Relaxed structures from a DFT study of one V atom on free-standing monolayer 1H-MoS2 with two neighbouring empty S columns

They can include metastable forms and reference structures, such as a clean host or a free molecule. Learned potentials proposed many of the starting structures, and made any amorphous part.

A slab (Mo27S50V, net moment 3 μB), relaxed in r2SCAN+rVV10:
78
Lattice="14.2758 8.2421 0 -14.2758 8.2421 0 0 0 17" pbc="T T F"
S -2.349 4.171 6.873
S -3.985 6.902 6.947
S 10.362 9.618 6.932
S -0.707 12.439 6.942
S 2.346 12.425 6.95
S -2.198 15.211 6.904
S 0.724 3.991 6.989
S -5.57 4.117 6.962
S 3.918 4.056 7
S 7.138 4.133 6.991
S 2.373 6.819 6.984
S -10.441 6.879 6.993
S -7.189 6.882 6.977
S -0.789 6.873 6.958
S 5.562 6.854 6.997
S 8.796 6.901 6.995
S -12.128 9.441 7.003
S -8.798 9.609 6.997
S -5.572 9.644 6.973
S 0.804 9.613 6.962
S 3.966 9.607 6.982
S 7.156 9.613 6.988
S -2.37 9.65 6.953
S -3.918 12.408 6.965
S 5.527 12.363 6.984
Mo -2.348 2.342 8.429
Mo -0.492 15.874 8.37
Mo -7.155 5.042 8.525
Mo -0.813 5.02 8.502
Mo 2.333 4.972 8.536
Mo 5.532 5.013 8.544
Mo -3.969 5.052 8.48
Mo 8.768 5.063 8.529
Mo -8.788 7.785 8.543
Mo -5.573 7.8 8.517
Mo -2.383 7.806 8.503
Mo 0.791 7.777 8.519
Mo 3.959 7.767 8.539
Mo 7.175 7.786 8.543
Mo 10.44 7.832 8.52
Mo -10.417 10.465 8.548
Mo -7.168 10.537 8.535
Mo 2.367 10.546 8.519
Mo 5.554 10.528 8.538
Mo 8.763 10.534 8.524
Mo -3.95 10.566 8.514
Mo -0.766 10.562 8.506
Mo -2.274 13.344 8.484
Mo 3.92 13.292 8.533
Mo 0.825 13.415 8.488
Mo 0.609 2.158 8.568
Mo -12.071 7.649 8.553
S -2.381 4.093 10.033
S -0.709 12.453 10.047
V -1.174 0.96 10.057
S 0.702 4.009 10.088
S -5.539 4.136 10.057
S 3.912 4.066 10.086
S 7.152 4.131 10.083
S 2.357 6.829 10.081
S -10.428 6.865 10.104
S -7.167 6.879 10.078
S -3.971 6.877 10.053
S -0.807 6.866 10.059
S 5.561 6.857 10.09
S 8.82 6.899 10.073
S -12.122 9.471 10.127
S -8.787 9.612 10.086
S -5.553 9.637 10.07
S -2.362 9.646 10.061
S 0.793 9.62 10.068
S 3.951 9.617 10.084
S 7.171 9.622 10.089
S 10.479 9.631 10.095
S -3.884 12.415 10.053
S 2.311 12.429 10.069
S 5.533 12.37 10.083
S -2.072 15.225 10.059

A slab (Mo27S50V, net moment 3 μB), relaxed in r2SCAN+rVV10:
78
Lattice="14.2758 8.2421 0 -14.2758 8.2421 0 0 0 17" pbc="T T F"
S 2.574 12.268 6.816
S 0.744 4.041 6.891
S 3.923 4.043 6.933
S -5.519 4.14 6.943
S -2.372 4.106 6.91
S -10.4 6.82 6.922
S 2.37 6.835 6.925
S 5.572 6.815 6.939
S -7.151 6.884 6.934
S -3.952 6.909 6.938
S -0.8 6.87 6.937
S -12.059 9.413 6.936
S 4.026 9.54 6.924
S -8.773 9.594 6.938
S -5.543 9.644 6.949
S 0.804 9.641 6.943
S 7.172 9.593 6.942
S 5.638 12.333 6.927
S -7.139 12.353 6.95
S -3.967 12.42 6.916
S 8.775 6.889 6.972
S 10.335 9.647 6.965
S -2.321 9.709 6.956
S -0.676 12.64 7.03
S 12.161 7.186 7.063
Mo 0.687 2.214 8.426
Mo -2.414 2.341 8.532
Mo -7.101 5.046 8.491
Mo -0.805 4.998 8.476
Mo 2.345 4.984 8.463
Mo 5.524 4.981 8.49
Mo 8.73 5.047 8.518
Mo -3.943 5.07 8.496
Mo -12.041 7.504 8.475
Mo 3.982 7.723 8.484
Mo -8.773 7.769 8.483
Mo -5.555 7.805 8.491
Mo -2.365 7.834 8.491
Mo 0.796 7.782 8.481
Mo 7.151 7.761 8.507
Mo -10.402 10.439 8.474
Mo -7.166 10.519 8.494
Mo 2.461 10.455 8.484
Mo 5.591 10.494 8.492
Mo -3.945 10.592 8.501
Mo -0.727 10.636 8.502
Mo 8.723 10.557 8.513
Mo 1.233 13.103 8.497
Mo 4.051 13.228 8.484
Mo -2.523 13.35 8.543
Mo 10.309 7.847 8.563
V -0.426 14.661 8.607
Mo 13.205 8.642 8.781
S 0.751 3.995 10.015
S 3.9 4.038 10.023
S -10.412 6.826 10.033
S 2.364 6.816 10.028
S 5.549 6.809 10.047
S -7.159 6.888 10.041
S -3.954 6.914 10.045
S -0.789 6.861 10.024
S -12.124 9.401 9.988
S 4.018 9.535 10.047
S -8.793 9.59 10.033
S -5.55 9.634 10.041
S 0.818 9.629 10.034
S -2.32 9.697 10.039
S 5.632 12.339 10.049
S -0.646 12.636 10.031
S -2.358 4.137 10.087
S -5.525 4.157 10.056
S 8.723 6.881 10.084
S 7.151 9.599 10.065
S 10.309 9.68 10.11
S -7.164 12.341 10.052
S -3.987 12.379 10.123
S 11.986 7.03 10.184
S 2.587 12.256 10.152

A slab (Mo27S50V, net moment 3 μB), relaxed in r2SCAN+rVV10:
78
Lattice="14.2758 8.2421 0 -14.2758 8.2421 0 0 0 17" pbc="T T F"
S 11.986 7.033 6.817
S 2.587 12.255 6.848
S -2.358 4.135 6.914
S -5.525 4.156 6.945
S 8.722 6.881 6.916
S 7.152 9.599 6.936
S 10.31 9.68 6.891
S -7.164 12.341 6.948
S -3.987 12.379 6.878
S 0.751 3.996 6.984
S 3.9 4.038 6.976
S -10.412 6.826 6.967
S 2.365 6.816 6.972
S 5.549 6.809 6.953
S -7.159 6.888 6.958
S -3.954 6.913 6.955
S -0.789 6.861 6.976
S -12.124 9.401 7.011
S 4.019 9.535 6.953
S -8.792 9.59 6.967
S -5.55 9.634 6.959
S 0.818 9.629 6.965
S -2.32 9.697 6.961
S 5.633 12.338 6.951
S -0.646 12.636 6.969
Mo 13.207 8.641 8.22
Mo 10.309 7.847 8.438
V -0.426 14.659 8.393
Mo -2.413 2.34 8.469
Mo -7.1 5.046 8.509
Mo -0.805 4.998 8.524
Mo 2.345 4.984 8.536
Mo 5.523 4.982 8.51
Mo 8.73 5.048 8.482
Mo -3.943 5.07 8.504
Mo -12.043 7.503 8.524
Mo 3.982 7.723 8.516
Mo -8.773 7.769 8.517
Mo -5.555 7.804 8.509
Mo -2.365 7.833 8.509
Mo 0.795 7.782 8.518
Mo 7.151 7.761 8.494
Mo -10.402 10.439 8.526
Mo -7.166 10.519 8.506
Mo 2.461 10.455 8.515
Mo 5.591 10.495 8.508
Mo -3.945 10.592 8.499
Mo -0.727 10.636 8.498
Mo 8.723 10.557 8.488
Mo 1.234 13.103 8.502
Mo 4.051 13.228 8.516
Mo -2.523 13.349 8.458
Mo 0.687 2.214 8.574
S 12.161 7.187 9.938
S 8.774 6.889 10.029
S 10.335 9.646 10.037
S -2.32 9.709 10.043
S -0.675 12.64 9.97
S 0.744 4.041 10.108
S 3.922 4.043 10.067
S -5.519 4.14 10.057
S -2.372 4.106 10.09
S -10.401 6.82 10.077
S 2.369 6.836 10.075
S 5.571 6.815 10.061
S -7.151 6.884 10.065
S -3.952 6.909 10.062
S -0.799 6.87 10.062
S -12.06 9.412 10.063
S 4.025 9.54 10.076
S -8.773 9.594 10.062
S -5.543 9.643 10.051
S 0.804 9.642 10.056
S 7.172 9.593 10.058
S 5.638 12.333 10.073
S -7.139 12.352 10.05
S -3.968 12.42 10.085
S 2.574 12.268 10.184

A slab (Mo27S50V, net moment 1 μB), relaxed in r2SCAN+rVV10:
78
Lattice="14.2758 8.2421 0 -14.2758 8.2421 0 0 0 17" pbc="T T F"
S -13.487 8.694 6.788
S 0.765 4.096 6.928
S 3.967 4.117 6.945
V 2.227 2.269 6.959
S -5.53 4.151 7.026
S -2.345 4.171 6.983
S -10.435 6.94 7.003
S -3.955 6.915 7.03
S -0.774 6.893 7.031
S 2.411 6.857 7.023
S 5.627 6.895 7.019
S 8.857 6.92 7.043
S 0.835 9.616 7.028
S 4.007 9.625 7.016
S -5.512 9.653 7.048
S -2.333 9.65 7.034
S 7.21 9.65 7.018
S 10.48 9.662 7.019
S -7.064 12.382 7.05
S -3.871 12.407 7.047
S -0.69 12.419 7.013
S 2.377 12.409 7.005
S 5.55 12.398 7.027
S -2.165 15.173 7.011
S -7.164 6.911 7.054
S -8.706 9.641 7.052
Mo -12.181 7.514 8.542
Mo 0.245 2.238 8.574
Mo -2.228 2.435 8.557
Mo 4.108 2.379 8.626
Mo -0.779 5.048 8.579
Mo 2.402 4.999 8.551
Mo -7.132 5.059 8.579
Mo -3.952 5.082 8.577
Mo 5.592 5.062 8.568
Mo -8.791 7.831 8.593
Mo -5.538 7.821 8.596
Mo -2.351 7.815 8.589
Mo 0.829 7.78 8.579
Mo 4.013 7.786 8.569
Mo 7.226 7.822 8.571
Mo 10.494 7.844 8.576
Mo -7.091 10.547 8.618
Mo 2.418 10.54 8.574
Mo -3.906 10.568 8.598
Mo -0.731 10.552 8.585
Mo 5.591 10.551 8.571
Mo 8.804 10.561 8.574
Mo -5.463 13.323 8.589
Mo -2.246 13.332 8.585
Mo 0.852 13.34 8.571
Mo 3.932 13.328 8.569
Mo -0.431 15.775 8.562
S 0.771 3.987 10.114
S -5.528 4.146 10.125
S 7.19 4.171 10.133
S 2.414 6.833 10.114
S -7.167 6.894 10.123
S -3.948 6.901 10.146
S -0.762 6.875 10.14
S 5.625 6.893 10.117
S 8.855 6.933 10.115
S -10.485 6.951 10.132
S -2.321 9.648 10.15
S 0.846 9.614 10.132
S 4.01 9.62 10.127
S 7.207 9.649 10.125
S 10.483 9.671 10.12
S -3.868 12.42 10.138
S -0.679 12.426 10.147
S 2.378 12.412 10.14
S 5.544 12.397 10.12
S -2.129 15.193 10.145
S 0.836 0.571 10.186
S -2.342 4.154 10.157
S 3.988 4.169 10.151
S -8.698 9.594 10.212
S -5.497 9.645 10.16

A slab (Mo27S50), relaxed in r2SCAN+rVV10:
77
Lattice="14.2758 8.2421 0 -14.2758 8.2421 0 0 0 17" pbc="T T F"
S 3.979 4.105 6.917
S 7.184 4.157 6.941
S -10.394 6.858 6.902
S -7.097 6.884 6.933
S 8.74 6.905 6.938
S 12.07 7.023 6.915
S -11.96 9.573 6.877
S -8.672 9.645 6.86
S 10.35 9.659 6.926
S 0.739 3.933 7.003
S -2.325 4.029 6.999
S -5.534 4.152 6.971
S -0.759 6.798 7.046
S 2.365 6.814 7.022
S -3.898 6.868 6.986
S 5.538 6.891 6.973
S -2.298 9.643 7.018
S 0.815 9.626 7.05
S 3.937 9.639 7.022
S -5.467 9.653 6.954
S 7.12 9.655 6.973
S -3.851 12.44 6.985
S 5.515 12.397 7.004
S -0.677 12.491 7.04
S 2.329 12.458 7.053
Mo -8.727 7.824 8.435
Mo -10.274 10.48 8.393
Mo 0.729 1.983 8.467
Mo -2.348 2.159 8.517
Mo 2.378 4.91 8.528
Mo -3.937 5.024 8.539
Mo 5.566 5.031 8.499
Mo -7.132 5.073 8.517
Mo 8.774 5.084 8.5
Mo -5.51 7.809 8.507
Mo 7.146 7.807 8.513
Mo 10.34 7.839 8.475
Mo -11.84 7.918 8.487
Mo 13.321 8.204 8.524
Mo -7.098 10.555 8.474
Mo -3.9 10.585 8.533
Mo 8.727 10.563 8.516
Mo -2.265 13.415 8.539
Mo -0.765 4.911 8.585
Mo -2.336 7.778 8.569
Mo 0.809 7.751 8.586
Mo 3.959 7.771 8.557
Mo -0.746 10.592 8.588
Mo 2.382 10.574 8.598
Mo 5.542 10.559 8.555
Mo 3.943 13.363 8.568
Mo 0.842 13.455 8.591
S 3.976 4.004 10.019
S -7.146 6.931 10.032
S 8.759 6.91 10.049
S -8.742 9.628 9.992
S -7.098 12.379 10.039
S 0.832 3.784 10.068
S -2.348 3.99 10.095
S -5.549 4.148 10.076
S -0.769 6.793 10.124
S 2.393 6.767 10.101
S -3.95 6.868 10.093
S 5.571 6.851 10.076
S -10.331 7.05 10.067
S 11.986 7.099 10.098
S -13.503 8.256 10.119
S -2.346 9.648 10.113
S 0.81 9.62 10.14
S 3.972 9.619 10.122
S 7.153 9.635 10.082
S 10.346 9.628 10.07
S -5.523 9.654 10.053
S 5.556 12.421 10.096
S -3.887 12.454 10.065
S -0.712 12.514 10.112
S 2.362 12.485 10.129
